Relaxed surfaces of AlZn5Ni6 (C2/m)

Miller indices refer to the conventional cell with roughly a = 8.4 Å, b = 5.4 Å, c = 6.3 Å, beta = 98.8°. A slab's termination, or an adsorbate's site, needn't be the most stable one. Unless it was free, the lattice is the bulk crystal's, which may come from another functional.

A (001) slab (2 Al, 12 Ni and 10 Zn atoms), relaxed in RPBE:
24
Lattice="5.1042 0 0 2.1639 4.6228 0 0 0 24.5674" pbc="T T F"
Zn 0.837 0.532 6.85
Zn 4.439 2.823 6.842
Ni 3.4 0.494 7.164
Ni 1.888 2.87 7.164
Ni 5.468 1.86 9.053
Ni 4.003 4.164 9.053
Zn 2.937 1.868 9.172
Al 6.585 4.188 9.177
Zn 1.37 0.872 11.189
Zn 4.99 3.174 11.195
Ni 3.927 0.858 11.253
Ni 2.442 3.193 11.253
Ni 6.133 2.294 13.315
Ni 4.678 4.582 13.315
Zn 3.586 2.281 13.379
Zn 7.234 4.601 13.373
Zn 2.02 1.285 15.396
Al 5.64 3.587 15.39
Ni 4.593 1.292 15.515
Ni 3.117 3.612 15.515
Ni 3.068 0.283 17.403
Ni 1.557 2.659 17.403
Zn 0.518 0.329 17.725
Zn 4.12 2.62 17.718

A (001) slab with CO added as an adsorbate (2 Al, 1 C, 12 Ni, 1 O and 10 Zn atoms), relaxed in RPBE with the first 16 atoms held:
26
Lattice="5.1042 0 0 2.1639 4.6228 0 0 0 24.5674" pbc="T T F"
Zn 0.837 0.532 5.6
Zn 4.439 2.823 5.592
Ni 3.4 0.494 5.914
Ni 1.888 2.87 5.914
Ni 5.468 1.86 7.803
Ni 4.003 4.164 7.803
Zn 2.937 1.868 7.922
Al 6.585 4.188 7.927
Zn 1.37 0.872 9.939
Zn 4.99 3.174 9.945
Ni 3.927 0.858 10.003
Ni 2.442 3.193 10.003
Zn 3.586 2.281 12.129
Ni 6.133 2.294 12.065
Ni 4.678 4.582 12.065
Zn 7.234 4.601 12.123
Zn 2.081 1.344 14.159
Ni 4.663 1.332 14.243
Al 5.727 3.615 14.151
Ni 3.182 3.646 14.252
Ni 3.172 0.333 16.12
Zn 0.617 0.364 16.369
Ni 1.717 2.684 16.381
Zn 4.239 2.668 16.369
C 1.686 2.639 18.148
O 1.655 2.623 19.308
